Relaxed structures from a DFT study of these cases:
- bis(ethylcyclopentadienyl)ruthenium adsorbed on a full inhibitor layer of hexanethiol (bound by HexSH → C6H13S* + ½ H2; 5.7 per nm²) on bare Ru(0001)
- the reaction Ru(EtCp)2 → C14H17Ru* + H* (by C-H scission; Ru(EtCp)2 = bis(ethylcyclopentadienyl)ruthenium) at a full inhibitor layer of hexanethiol (bound by HexSH → C6H13S* + ½ H2; 5.7 per nm²) on bare Ru(0001)
- the reaction [C6H13S]* + Ru(EtCp)2 → EtCp* + [C6H13S]Ru(EtCp) (Ru(EtCp)2 = bis(ethylcyclopentadienyl)ruthenium) at a full inhibitor layer of hexanethiol (bound by HexSH → C6H13S* + ½ H2; 5.7 per nm²) on bare Ru(0001)
- bis(ethylcyclopentadienyl)ruthenium adsorbed on a full inhibitor layer of hexanethiol (bound by HexSH → C6H13S* + ½ H2; 5.7 per nm²), less one molecule per cell, on bare Ru(0001)
- the reaction Ru(EtCp)2 → C14H17Ru* + H* (by C-H scission; Ru(EtCp)2 = bis(ethylcyclopentadienyl)ruthenium) at a full inhibitor layer of hexanethiol (bound by HexSH → C6H13S* + ½ H2; 5.7 per nm²), less one molecule per cell, on bare Ru(0001)
- the reaction [C6H13S]* + Ru(EtCp)2 → EtCp* + [C6H13S]Ru(EtCp) (Ru(EtCp)2 = bis(ethylcyclopentadienyl)ruthenium) at a full inhibitor layer of hexanethiol (bound by HexSH → C6H13S* + ½ H2; 5.7 per nm²), less one molecule per cell, on bare Ru(0001)

They can include metastable forms and reference structures, such as a clean host or a free molecule. Learned potentials proposed many of the starting structures, and made any amorphous part.

A slab (C68H135Ru101S9), relaxed in r2SCAN+rVV10 with the first 50 atoms held:
313
Lattice="13.485 0 0 -6.7425 11.6784 0 0 0 37.5" pbc="T T F"
Ru 0 1.557 6
Ru 2.697 1.557 6
Ru 5.394 1.557 6
Ru 8.091 1.557 6
Ru 10.788 1.557 6
Ru -1.349 3.893 6
Ru 1.348 3.893 6
Ru 4.045 3.893 6
Ru 6.742 3.893 6
Ru 9.439 3.893 6
Ru -2.697 6.229 6
Ru 0 6.229 6
Ru 2.697 6.229 6
Ru 5.394 6.229 6
Ru 8.091 6.229 6
Ru -4.046 8.564 6
Ru -1.349 8.564 6
Ru 1.348 8.564 6
Ru 4.045 8.564 6
Ru 6.742 8.564 6
Ru -5.394 10.9 6
Ru -2.697 10.9 6
Ru 0 10.9 6
Ru 2.697 10.9 6
Ru 5.394 10.9 6
Ru 1.348 0.779 8.126
Ru 4.045 0.779 8.126
Ru 6.742 0.779 8.126
Ru 9.439 0.779 8.126
Ru 12.136 0.779 8.126
Ru 0 3.114 8.126
Ru 2.697 3.114 8.126
Ru 5.394 3.114 8.126
Ru 8.091 3.114 8.126
Ru 10.788 3.114 8.126
Ru -1.349 5.45 8.126
Ru 1.348 5.45 8.126
Ru 4.045 5.45 8.126
Ru 6.742 5.45 8.126
Ru 9.439 5.45 8.126
Ru -2.697 7.786 8.126
Ru 0 7.786 8.126
Ru 2.697 7.786 8.126
Ru 5.394 7.786 8.126
Ru 8.091 7.786 8.126
Ru -4.046 10.121 8.126
Ru -1.349 10.121 8.126
Ru 1.348 10.121 8.126
Ru 4.045 10.121 8.126
Ru 6.742 10.121 8.126
Ru 0 1.557 10.232
Ru 2.693 1.56 10.234
Ru 8.09 1.558 10.228
Ru 4.041 3.893 10.239
Ru 9.43 3.904 10.249
Ru -2.715 6.233 10.238
Ru 5.39 6.238 10.234
Ru -4.051 8.567 10.245
Ru -1.344 8.567 10.241
Ru 1.348 8.555 10.234
Ru 4.035 8.56 10.245
Ru 6.734 8.565 10.248
Ru -5.393 10.906 10.233
Ru -2.699 10.899 10.246
Ru 0.012 10.904 10.249
Ru 2.692 10.905 10.239
Ru 5.4 10.895 10.25
Ru 5.4 1.553 10.251
Ru 10.786 1.562 10.255
Ru -1.367 3.895 10.281
Ru 1.347 3.889 10.254
Ru 6.75 3.896 10.26
Ru -0.001 6.218 10.25
Ru 2.689 6.229 10.258
Ru 8.124 6.214 10.284
Ru 9.458 0.74 12.304
Ru 1.351 0.769 12.29
Ru 4.088 0.759 12.301
Ru 6.748 0.783 12.325
Ru 12.116 0.813 12.312
Ru -0.004 3.103 12.329
Ru 2.719 3.098 12.324
Ru 5.424 3.112 12.316
Ru 8.083 3.092 12.306
Ru 10.801 3.105 12.325
Ru 1.306 5.41 12.338
Ru 4.044 5.434 12.295
Ru -1.342 5.452 12.304
Ru 6.715 5.465 12.31
Ru -2.695 7.804 12.27
Ru 0.003 7.778 12.306
Ru 2.729 7.757 12.328
Ru 5.409 7.765 12.3
Ru 8.054 7.803 12.316
Ru -4.04 10.121 12.32
Ru -1.374 10.111 12.307
Ru 1.354 10.095 12.303
Ru 4.047 10.114 12.306
Ru 6.749 10.13 12.312
Ru 9.442 5.459 12.579
S 1.321 8.573 14.03
S 5.422 0.076 14.109
S 4.074 3.956 14.066
S 6.702 7.126 14.145
S -5.423 10.961 14.069
S 4.066 11.675 14.082
S 9.158 3.772 14.177
S -2.71 6.612 14.173
S 0.715 4.098 14.289
H -1.521 4.344 15.261
H 7.159 4.234 15.432
H -2.875 8.649 15.416
H 1.69 1.145 15.532
H 2.798 5.326 15.509
H -4.373 7.715 15.526
H 4.853 7.924 15.477
H 6.223 9.043 15.502
H 9.062 0.449 15.65
H 5.462 1.891 15.633
C -0.504 4.498 15.624
C 3.786 4.876 15.646
H 4.536 5.668 15.649
C -3.285 7.655 15.614
C 5.936 7.994 15.612
C 1.126 0.216 15.658
H 0.063 0.475 15.681
C 10.151 0.514 15.724
C 5.068 0.879 15.741
C 8.216 4.336 15.688
H 3.98 0.94 15.817
H 10.422 1.57 15.806
H 8.443 5.399 15.791
H -0.376 5.563 15.832
C 0.963 9.086 15.761
H -0.115 9.268 15.766
H 1.471 10.046 15.884
H -0.58 2.631 16.696
H 0.899 7.137 16.681
H 6.754 0.04 16.779
H 8.28 2.513 16.83
H 3.223 3.128 16.758
H 2.462 7.933 16.789
C 1.38 8.109 16.84
H 3.651 10.326 16.775
H -4.114 10.866 16.8
H 5.054 11.377 16.846
C 5.671 0.141 16.919
C -0.202 3.65 16.853
C 8.608 3.555 16.925
C 3.855 4.016 16.887
H 6.152 6.315 16.937
H -1.72 6.974 16.908
C -2.81 7.085 16.933
C 6.398 7.384 16.919
H -5.71 10.148 16.91
C -5.181 11.109 16.876
C 3.957 11.374 16.877
H 9.703 3.526 16.998
H 0.884 3.553 16.976
H 4.879 3.652 17.029
H 7.491 7.439 16.985
H -1.474 10.8 16.957
H -3.211 6.073 17.063
H -1.876 4.364 18.024
H 2.351 5.064 18.015
H -2.727 8.934 18.042
H 1.811 1.179 18.11
C -0.79 4.246 18.127
C 3.409 4.789 18.123
C -3.191 7.942 18.136
H 4.689 8.045 18.057
H -4.274 8.121 18.143
C 5.785 8.062 18.139
C 1.29 0.213 18.157
H 9.119 0.291 18.212
C 10.218 0.269 18.205
H 0.221 0.459 18.209
C 5.383 0.85 18.24
H 5.86 1.839 18.237
H 6.953 4.153 18.191
C 8.051 4.163 18.211
H 3.959 5.738 18.18
C 0.997 8.68 18.204
H -0.091 8.825 18.236
H 6.065 9.124 18.152
H 4.304 1.037 18.323
H 10.534 1.318 18.272
H 8.341 5.221 18.265
H -0.394 5.264 18.25
H 1.431 9.685 18.297
H -0.971 2.459 19.326
H 3.113 3.037 19.343
H 8.211 2.396 19.439
H 0.594 3.24 19.436
C -0.484 3.443 19.385
H 9.656 3.383 19.398
C 3.609 4.015 19.417
H 5.882 6.354 19.449
H 0.971 6.852 19.35
C 6.207 7.403 19.447
H 2.511 7.686 19.372
C 1.426 7.85 19.404
H -5.537 10.171 19.449
H 3.631 10.155 19.396
H -1.346 10.742 19.438
H -3.966 10.946 19.399
C -5.044 11.153 19.424
C 3.97 11.198 19.434
H 5.067 11.159 19.423
H 0.19 11.58 19.404
C 5.848 0.065 19.46
C 8.56 3.438 19.45
H 4.678 3.796 19.549
H -3.221 6.298 19.52
H -1.688 7.139 19.454
C -2.774 7.3 19.452
H 7.304 7.373 19.503
H 2.013 4.922 20.529
H -1.997 4.379 20.592
C 3.09 4.755 20.641
H 4.568 8.181 20.596
H -2.706 9.101 20.62
C 1.355 0.246 20.692
H 9.143 0.209 20.725
C 10.24 0.173 20.726
H 0.279 0.461 20.7
H 1.851 1.224 20.662
H 10.568 1.219 20.732
C -0.925 4.156 20.657
H -0.427 5.132 20.707
H 3.545 5.753 20.672
C -3.169 8.109 20.679
C 5.66 8.107 20.68
H -4.251 8.287 20.662
C 1.043 8.519 20.718
H -0.041 8.683 20.73
H 6.026 9.14 20.698
H 1.493 9.52 20.748
C 5.501 0.74 20.781
H 4.42 0.929 20.814
H 5.977 1.729 20.819
C 8.171 4.088 20.772
H 8.469 5.145 20.754
H 7.078 4.087 20.881
H -1.146 2.4 21.916
H 2.921 3.028 21.947
C -0.634 3.367 21.925
H 9.908 3.384 21.856
C 3.377 4.023 21.942
H 8.497 2.345 22.026
H 0.437 3.169 22.025
C 8.82 3.389 21.96
H 5.607 6.39 21.999
H 0.999 6.744 21.97
H -1.7 7.273 22.043
C -2.781 7.435 21.987
C 6.024 7.401 21.977
H 2.54 7.594 21.992
C 1.456 7.737 21.957
H 3.637 10.118 22.027
H -5.509 10.223 22.033
H -1.276 10.597 21.958
H -3.925 10.995 21.999
H 5.08 11.131 22.026
C -5 11.189 21.968
C 3.987 11.153 21.987
H 0.259 11.457 22.025
C -0.826 11.593 21.992
H 4.451 3.887 22.083
H -3.262 6.456 22.083
H 7.11 7.311 22.084
H -0.958 3.906 22.819
H 3 4.567 22.812
H 1.481 0.087 22.858
H 5.609 0.383 22.929
H 8.577 3.865 22.91
H 5.646 7.935 22.852
H -3.075 8.034 22.851
H 1.158 8.254 22.872
H 3.632 11.662 22.887
H 6.333 2.528 23.21
H 6.905 5.144 23.555
C 6.026 3.14 24.044
C 6.335 4.522 24.23
H -2.895 5.385 24.645
H 8.938 5.997 24.671
H 9.898 3.085 24.777
C 5.239 2.718 25.157
C 9.882 5.985 25.22
H 4.846 1.725 25.319
H -3.212 7.003 25.259
C 5.75 4.965 25.457
H 4.937 6.918 25.518
H 6.684 6.858 25.599
H 8.676 0.856 25.653
C 9.343 2.994 25.699
Ru 7.199 3.364 25.858
C 5.074 3.838 26.029
C 5.776 6.371 25.967
C 8.696 1.808 26.162
C 9.682 5.425 26.622
C 9.125 4.036 26.657
H 4.535 3.831 26.964
H -2.842 5.429 27.152
H 9.019 6.083 27.193
C 8.074 2.106 27.412
C 5.7 6.49 27.484
C 8.34 3.475 27.715
H 5.756 7.534 27.796
H 4.763 6.082 27.868
H 7.501 1.42 28.018
H 6.519 5.941 27.951
H 8.008 4.005 28.596

A slab (C68H135Ru101S9), relaxed in r2SCAN+rVV10 with the first 50 atoms held:
313
Lattice="13.485 0 0 -6.7425 11.6784 0 0 0 37.5" pbc="T T F"
Ru 0 1.557 6
Ru 2.697 1.557 6
Ru 5.394 1.557 6
Ru 8.091 1.557 6
Ru 10.788 1.557 6
Ru -1.349 3.893 6
Ru 1.348 3.893 6
Ru 4.045 3.893 6
Ru 6.742 3.893 6
Ru 9.439 3.893 6
Ru -2.697 6.229 6
Ru 0 6.229 6
Ru 2.697 6.229 6
Ru 5.394 6.229 6
Ru 8.091 6.229 6
Ru -4.046 8.564 6
Ru -1.349 8.564 6
Ru 1.348 8.564 6
Ru 4.045 8.564 6
Ru 6.742 8.564 6
Ru -5.394 10.9 6
Ru -2.697 10.9 6
Ru 0 10.9 6
Ru 2.697 10.9 6
Ru 5.394 10.9 6
Ru 1.348 0.779 8.126
Ru 4.045 0.779 8.126
Ru 6.742 0.779 8.126
Ru 9.439 0.779 8.126
Ru 12.136 0.779 8.126
Ru 0 3.114 8.126
Ru 2.697 3.114 8.126
Ru 5.394 3.114 8.126
Ru 8.091 3.114 8.126
Ru 10.788 3.114 8.126
Ru -1.349 5.45 8.126
Ru 1.348 5.45 8.126
Ru 4.045 5.45 8.126
Ru 6.742 5.45 8.126
Ru 9.439 5.45 8.126
Ru -2.697 7.786 8.126
Ru 0 7.786 8.126
Ru 2.697 7.786 8.126
Ru 5.394 7.786 8.126
Ru 8.091 7.786 8.126
Ru -4.046 10.121 8.126
Ru -1.349 10.121 8.126
Ru 1.348 10.121 8.126
Ru 4.045 10.121 8.126
Ru 6.742 10.121 8.126
Ru 0.001 1.557 10.238
Ru 2.691 1.561 10.231
Ru 5.399 1.554 10.242
Ru 8.09 1.557 10.23
Ru 4.043 3.894 10.236
Ru 6.749 3.899 10.249
Ru 9.434 3.906 10.237
Ru 5.388 6.237 10.238
Ru -1.342 8.563 10.235
Ru 1.348 8.557 10.234
Ru 4.036 8.56 10.243
Ru 6.732 8.564 10.248
Ru -5.393 10.907 10.237
Ru -2.698 10.896 10.246
Ru 0.012 10.9 10.248
Ru 2.694 10.905 10.241
Ru 10.786 1.563 10.251
Ru -1.363 3.897 10.283
Ru 1.347 3.89 10.256
Ru -2.717 6.234 10.25
Ru 0 6.22 10.252
Ru 2.691 6.228 10.258
Ru 8.125 6.216 10.286
Ru -4.049 8.568 10.252
Ru 5.401 10.895 10.25
Ru 9.464 0.743 12.3
Ru 1.352 0.768 12.298
Ru 4.089 0.755 12.288
Ru 6.763 0.802 12.318
Ru 12.116 0.819 12.309
Ru 0.004 3.109 12.338
Ru 2.716 3.091 12.319
Ru 5.432 3.109 12.308
Ru 8.102 3.105 12.282
Ru 10.804 3.109 12.325
Ru 1.309 5.417 12.338
Ru 4.045 5.434 12.306
Ru -1.335 5.456 12.303
Ru 6.717 5.467 12.312
Ru -2.692 7.822 12.288
Ru 0.005 7.782 12.308
Ru 2.73 7.758 12.327
Ru 5.407 7.764 12.297
Ru 8.05 7.811 12.317
Ru -4.047 10.126 12.325
Ru -1.372 10.13 12.311
Ru 1.356 10.101 12.306
Ru 4.047 10.12 12.309
Ru 6.747 10.132 12.316
Ru 9.447 5.478 12.592
S 4.094 3.907 14.039
S 1.327 8.573 14.026
S 9.225 3.738 14.139
S 6.702 7.083 14.142
S -5.484 10.975 14.098
S -1.362 11.658 14.084
S 4.052 11.655 14.1
S -2.775 6.659 14.206
S 0.711 4.14 14.301
H -1.539 4.367 15.235
H -4.155 8.308 15.303
H 7.306 4.438 15.388
H 5.809 8.935 15.39
H 8.87 0.253 15.515
H -0.13 0.611 15.509
H 4.737 7.528 15.466
H 1.564 1.103 15.636
H 7.619 2.701 15.554
C 8.076 3.694 15.606
C -0.534 4.581 15.6
C 5.774 7.857 15.572
C 4.519 0.108 15.711
C 0.89 0.242 15.653
C 9.936 0.44 15.675
H 3.91 1.014 15.664
C 3.959 4.657 15.715
H 3.064 5.285 15.657
H -0.453 5.661 15.748
C -3.689 7.384 15.654
H -2.887 10.917 15.73
H 10.09 1.519 15.755
H 4.839 5.299 15.8
H -0.154 9.035 15.795
C 0.936 8.956 15.784
H 9.003 6.667 15.873
H 1.357 9.948 15.964
H 1.023 6.967 16.613
H -0.519 2.764 16.747
H 3.041 2.981 16.695
H 2.531 7.866 16.732
H -2.125 8.459 16.674
C -2.773 7.59 16.85
C 1.441 7.961 16.811
H 3.553 10.301 16.772
H -0.552 10.983 16.8
C 5.476 0.129 16.885
H 6.067 1.053 16.861
H 4.794 3.061 16.89
C 3.881 3.668 16.858
C -0.226 3.813 16.877
C 8.768 3.928 16.93
H 6.497 6.365 16.938
C 6.388 7.457 16.898
H 7.077 10.261 16.901
H -4.696 10.641 16.929
C -5.694 11.092 16.91
C 3.75 11.376 16.874
H 4.841 11.486 16.894
H 9.648 3.28 17.01
H 9.142 4.955 16.985
H -2.109 6.726 16.954
H 7.401 7.863 16.962
H 0.857 3.806 17.054
H -1.997 4.496 17.92
H 6.918 4.252 17.998
H 4.554 7.55 18.032
H 1.532 1.116 18.136
H 7.518 2.604 18.074
C 7.834 3.655 18.105
C -0.918 4.412 18.097
H 2.755 4.97 18.148
C 5.585 7.922 18.107
H -4.195 8.655 18.091
H 5.511 9.017 18.107
C 4.73 0.015 18.209
H 8.812 0.133 18.159
C 9.907 0.223 18.182
C 0.854 0.254 18.169
H -0.159 0.676 18.177
C 3.701 4.414 18.176
H -0.556 5.44 18.229
C -3.555 7.765 18.151
C 1.049 8.444 18.206
H -0.042 8.56 18.245
H -2.58 10.753 18.214
H 3.987 0.819 18.286
H 10.12 1.298 18.262
H 4.491 5.172 18.267
H 9.244 6.915 18.259
H 1.462 9.451 18.355
H -1.165 2.65 19.318
H 2.966 2.746 19.331
H 1.037 6.565 19.271
H 2.578 7.399 19.313
H -0.357 10.921 19.346
C 5.646 0.05 19.424
H 6.219 0.987 19.422
C 3.734 3.527 19.412
C -0.675 3.631 19.383
C 8.482 3.952 19.447
H 6.24 6.349 19.422
H -1.982 7.001 19.405
C 6.207 7.447 19.416
C 1.494 7.559 19.362
C -2.683 7.846 19.399
H -2.066 8.753 19.366
H 3.472 10.125 19.366
C 3.711 11.196 19.416
H 4.808 11.257 19.411
H 4.699 3.005 19.46
H 0.4 3.423 19.487
H 9.41 3.37 19.537
H 8.783 5.007 19.481
H 7.253 7.776 19.458
H 7.169 10.276 19.479
H -4.629 10.754 19.452
C -5.652 11.151 19.454
H 6.648 4.207 20.542
H -2.228 4.601 20.52
H 7.309 2.585 20.614
C 7.586 3.646 20.637
C -1.162 4.366 20.626
H 4.42 7.665 20.591
H 8.832 0.042 20.727
C 9.928 0.097 20.723
C 0.878 0.305 20.711
H -0.147 0.696 20.717
H 1.53 1.187 20.67
C 3.516 4.321 20.694
H 2.509 4.753 20.679
H 4.207 5.174 20.704
H -0.647 5.333 20.684
H 9.35 6.938 20.691
C -3.499 7.831 20.688
C 5.48 7.94 20.658
C 1.124 8.172 20.709
H 0.042 8.348 20.73
H -4.186 8.686 20.692
H 5.502 9.035 20.676
H -2.443 10.675 20.717
C -1.851 11.597 20.741
H 4.169 0.739 20.827
H 10.176 1.166 20.762
H 1.591 9.162 20.784
H -1.491 2.649 21.915
C -0.931 3.589 21.915
H 1.034 6.349 21.888
H 2.602 7.149 21.93
C 1.524 7.326 21.91
C 6.073 7.391 21.949
H -0.201 10.771 21.872
H 6.368 0.84 22.049
H 3.013 2.655 21.994
H 4.724 3.085 21.999
H 0.127 3.339 22.039
H 9.207 3.439 22.049
C 3.711 3.497 21.957
C 8.255 3.971 21.962
H 8.473 5.04 22.046
H 6.015 6.298 21.974
H -1.982 6.98 21.987
H 7.129 7.663 22.039
C -2.648 7.848 21.951
H -2.022 8.744 21.998
H 3.49 10.01 21.95
H -4.562 10.867 22.039
C 3.748 11.073 21.953
H 4.839 11.143 21.974
C -5.601 11.207 21.994
C -0.932 11.581 21.954
H 7.247 10.32 22.052
H 7.638 3.685 22.816
H -1.243 4.162 22.792
H 1.249 7.812 22.85
H 5.553 7.774 22.829
H 0.95 0.134 22.882
H 3.557 4.092 22.86
H -3.267 7.829 22.851
H -1.484 11.438 22.886
H 3.368 11.505 22.88
H 8.864 1.843 23.748
H 4.649 1.805 24.064
H 0.825 11.198 24.144
H 10.27 3.742 24.184
H 5.979 4.118 24.479
C 8.685 1.379 24.706
C 7.999 0.142 24.914
H 8.837 4.452 24.92
C 4.974 2.189 25.019
C 9.868 4.147 25.113
C 5.683 3.409 25.239
H 10.451 5.034 25.366
Ru 6.912 1.741 25.922
C 9.097 1.893 25.978
C 9.926 3.115 26.232
C 4.771 1.567 26.288
C 1.237 11.561 26.317
H 10.969 2.803 26.378
H 4.27 0.626 26.461
C 5.923 3.554 26.645
H 7.376 5.098 26.67
H 0.788 10.704 26.797
C 8.65 0.961 26.97
H 9.612 3.567 27.177
C 5.353 2.406 27.287
C 6.568 4.73 27.309
H 5.837 5.546 27.37
H 8.804 1.06 28.036
H 5.368 2.203 28.347
H 7.787 3.582 28.681
C 7.103 4.432 28.704
H 7.635 5.293 29.11
H 6.294 4.189 29.395

A slab (C62H122Ru101S8), relaxed in r2SCAN+rVV10 with the first 50 atoms held:
293
Lattice="13.485 0 0 -6.7425 11.6784 0 0 0 35" pbc="T T F"
Ru 0 1.557 6
Ru 2.697 1.557 6
Ru 5.394 1.557 6
Ru 8.091 1.557 6
Ru 10.788 1.557 6
Ru -1.349 3.893 6
Ru 1.348 3.893 6
Ru 4.045 3.893 6
Ru 6.742 3.893 6
Ru 9.439 3.893 6
Ru -2.697 6.229 6
Ru 0 6.229 6
Ru 2.697 6.229 6
Ru 5.394 6.229 6
Ru 8.091 6.229 6
Ru -4.046 8.564 6
Ru -1.349 8.564 6
Ru 1.348 8.564 6
Ru 4.045 8.564 6
Ru 6.742 8.564 6
Ru -5.394 10.9 6
Ru -2.697 10.9 6
Ru 0 10.9 6
Ru 2.697 10.9 6
Ru 5.394 10.9 6
Ru 1.348 0.779 8.126
Ru 4.045 0.779 8.126
Ru 6.742 0.779 8.126
Ru 9.439 0.779 8.126
Ru 12.136 0.779 8.126
Ru 0 3.114 8.126
Ru 2.697 3.114 8.126
Ru 5.394 3.114 8.126
Ru 8.091 3.114 8.126
Ru 10.788 3.114 8.126
Ru -1.349 5.45 8.126
Ru 1.348 5.45 8.126
Ru 4.045 5.45 8.126
Ru 6.742 5.45 8.126
Ru 9.439 5.45 8.126
Ru -2.697 7.786 8.126
Ru 0 7.786 8.126
Ru 2.697 7.786 8.126
Ru 5.394 7.786 8.126
Ru 8.091 7.786 8.126
Ru -4.046 10.121 8.126
Ru -1.349 10.121 8.126
Ru 1.348 10.121 8.126
Ru 4.045 10.121 8.126
Ru 6.742 10.121 8.126
Ru 0.004 1.565 10.246
Ru 8.09 1.552 10.227
Ru 4.041 3.889 10.238
Ru -2.707 6.229 10.22
Ru 0.002 6.217 10.244
Ru 2.697 6.228 10.25
Ru 5.394 6.237 10.237
Ru -4.046 8.56 10.245
Ru 1.349 8.56 10.232
Ru 4.039 8.56 10.244
Ru -5.394 10.908 10.234
Ru -2.698 10.898 10.244
Ru 0.01 10.904 10.249
Ru 2.693 10.906 10.24
Ru 5.405 10.895 10.249
Ru 2.691 1.555 10.25
Ru 5.396 1.562 10.26
Ru 10.784 1.555 10.256
Ru -1.356 3.891 10.267
Ru 1.345 3.885 10.252
Ru 6.739 3.894 10.259
Ru 9.434 3.91 10.256
Ru 8.127 6.207 10.29
Ru -1.349 8.56 10.258
Ru 6.735 8.567 10.251
Ru 9.46 0.74 12.306
Ru 1.344 0.817 12.334
Ru 4.091 0.763 12.306
Ru 6.741 0.782 12.328
Ru 12.119 0.821 12.324
Ru 0.008 3.122 12.301
Ru 2.67 3.113 12.345
Ru 5.404 3.116 12.326
Ru 8.073 3.078 12.301
Ru 10.827 3.097 12.313
Ru -1.273 5.418 12.335
Ru 1.322 5.412 12.282
Ru 4.03 5.438 12.299
Ru 6.715 5.461 12.315
Ru -2.695 7.842 12.308
Ru 0.014 7.773 12.311
Ru 2.735 7.759 12.325
Ru 5.415 7.762 12.299
Ru 8.056 7.796 12.319
Ru -4.044 10.116 12.313
Ru -1.374 10.11 12.31
Ru 1.355 10.101 12.304
Ru 4.048 10.115 12.307
Ru 6.747 10.12 12.314
Ru 9.422 5.393 12.574
S -2.51 6.378 13.966
S 1.331 8.579 14.03
S -5.376 10.921 14.018
S 10.812 0.003 14.089
S 5.422 0.115 14.129
S 3.905 3.997 14.098
S 6.724 7.082 14.143
S 9.074 3.746 14.217
H 7.012 4.155 15.403
H 4.767 7.852 15.351
H 2.228 5.023 15.463
H 6.132 8.962 15.512
H 9.056 0.441 15.649
H 5.671 1.957 15.625
C 3.293 4.841 15.639
C 5.836 7.91 15.569
C 10.143 0.529 15.728
C 5.167 0.995 15.745
C 8.061 4.276 15.686
H 3.808 5.804 15.667
H -0.11 9.378 15.71
H 4.093 1.182 15.814
H 10.391 1.591 15.796
H -2.071 4.171 15.807
H -0.582 5.083 15.783
H 8.25 5.346 15.803
C -2.347 6.298 15.784
C 0.946 9.095 15.752
H -3.403 9.715 15.882
H 1.533 10.001 15.919
C -5.16 10.94 15.855
H -4.897 8.815 15.971
H 2.103 0.196 16.084
H -1.828 7.22 16.06
C -1.588 5.062 16.22
H -3.359 6.335 16.197
C -4.399 9.72 16.34
H -6.169 10.994 16.277
H 0.692 7.129 16.606
H 6.765 0.048 16.824
H 3.011 3.076 16.83
H 2.29 7.822 16.847
C 1.22 8.064 16.828
H 3.704 10.352 16.779
C 5.686 0.212 16.933
H 8.093 2.465 16.855
C 8.432 3.505 16.938
H 4.62 3.774 16.937
C 3.554 4.028 16.887
H 5.894 6.206 16.869
C 6.205 7.258 16.883
C 3.957 11.414 16.895
H 5.052 11.473 16.894
H 9.524 3.463 17.035
H 7.296 7.247 16.99
H -1.52 10.896 16.951
C -1.521 4.982 17.736
H -1.315 2.843 17.845
H 0.208 3.705 17.849
C -4.296 9.683 17.865
H -4.183 7.541 18.048
H 4.5 7.965 18.007
H -2.621 8.327 17.952
H 6.758 4.164 18.137
H -2.539 5.016 18.149
H 2.076 4.983 18.133
H -1.014 5.874 18.126
C 5.595 7.955 18.095
H 5.904 9.007 18.109
H 9.055 0.308 18.161
C 10.152 0.268 18.217
H 5.855 1.923 18.237
C -0.816 3.736 18.245
C 7.855 4.148 18.195
C 3.154 4.776 18.152
H 8.163 5.202 18.23
H 3.646 5.757 18.165
C 0.778 8.627 18.177
H -0.307 8.794 18.155
H -3.746 10.565 18.22
C 5.403 0.923 18.254
H 10.477 1.308 18.348
H 1.224 9.622 18.305
H -5.3 9.759 18.304
H 4.321 1.084 18.354
C -3.622 8.421 18.392
H 0.682 6.781 19.297
H 7.003 0.025 19.38
H 3.076 3.011 19.382
C 3.509 4.019 19.423
H 5.692 6.225 19.371
C 5.999 7.279 19.4
H 2.214 7.619 19.428
C 1.128 7.779 19.39
H 3.391 10.122 19.362
C 3.811 11.133 19.441
C 5.916 0.158 19.468
H 7.989 2.407 19.464
C 8.292 3.462 19.482
H 9.39 3.455 19.529
H 4.596 3.869 19.465
H 7.095 7.267 19.473
H -1.25 10.823 19.466
H 4.901 11.004 19.465
C -0.779 3.665 19.765
H -0.458 1.529 19.903
H 1.021 2.484 19.911
C -3.512 8.384 19.909
H -1.923 6.907 20.035
H -3.541 6.226 20.142
H -1.806 3.647 20.151
H -0.328 4.585 20.157
H -2.896 9.227 20.24
C -0.01 2.457 20.271
C -2.925 7.081 20.435
H -4.5 8.555 20.353
H 9.029 0.379 20.634
H 1.96 4.877 20.633
C 5.422 7.938 20.644
H 4.33 7.988 20.553
H -0.421 8.598 20.631
C 10.086 0.106 20.739
H 6.644 4.087 20.712
C 7.739 4.133 20.733
C 3.043 4.723 20.687
H 7.988 5.199 20.709
H 3.486 5.725 20.721
C 0.662 8.433 20.685
H 5.768 8.977 20.698
C 5.594 0.837 20.793
H 5.957 1.871 20.768
H 1.108 9.432 20.755
H 4.506 0.908 20.907
H 10.62 1.054 20.877
H 2.153 0.659 20.964
H 0.022 2.409 21.362
H -2.851 7.081 21.526
C -4.871 11.558 21.655
H 13.133 0.095 21.778
H 5.496 6.156 21.882
H 0.509 6.648 21.906
C 5.8 7.206 21.924
C 0.994 7.627 21.932
H 2.922 9.991 21.888
C 6.192 0.117 21.996
H 7.285 0.147 21.972
H 2.902 2.975 21.963
C 8.262 3.514 22.021
H 4.466 3.787 22.032
C 3.387 3.956 21.954
H 2.071 7.456 22.016
H -0.834 10.739 22.008
C 3.518 10.904 21.97
H 8.01 2.453 22.08
H 9.351 3.596 22.076
H 6.882 7.231 22.081
H 4.558 10.597 22.096
C -6.199 11.256 22.081
H -2.916 10.619 22.189
C -3.986 10.644 22.302
H 5.327 7.653 22.801
H 0.665 8.138 22.84
H 5.862 0.562 22.937
H 7.845 4.007 22.902
H 3.07 4.494 22.85
H 3.21 11.423 22.881
C 7.357 10.151 22.982
C -4.759 9.759 23.121
H 9.052 7.674 23.314
H -2.155 8.685 23.357
H 6.518 9.679 23.47
Ru 1.742 0.141 23.821
C -4.255 8.586 23.901
H 1.074 2.987 23.972
H 3.679 2.313 24.167
C -2.777 8.671 24.256
C 1.478 2.179 24.561
C 2.857 1.822 24.663
H -4.856 8.478 24.809
H -2.567 9.583 24.818
H -2.468 7.813 24.855
C 0.73 1.28 25.382
C 2.953 0.705 25.544
H -0.341 1.295 25.514
H 3.865 0.206 25.838
H 6.565 9.916 25.85
C 1.64 0.359 25.996
C 6.681 10.354 26.842
H -4.655 10.191 26.925
C -5.42 10.971 26.996
H 5.896 11.103 26.969
H 6.517 9.576 27.588
H -5.324 11.397 28.002
